Relaxed crystal structures

Mg2VCl6 (P-31m), relaxed in r2SCAN+U+rVV10:
{"group": "P-31m", "cell": {"a": 6.265, "c": 5.807}, "sites": [["V", "1a", 0, 0, 0], ["Mg", "2c", "1/3", "2/3", 0], ["Cl", "6k", 0.3333, 0, 0.2359]]}
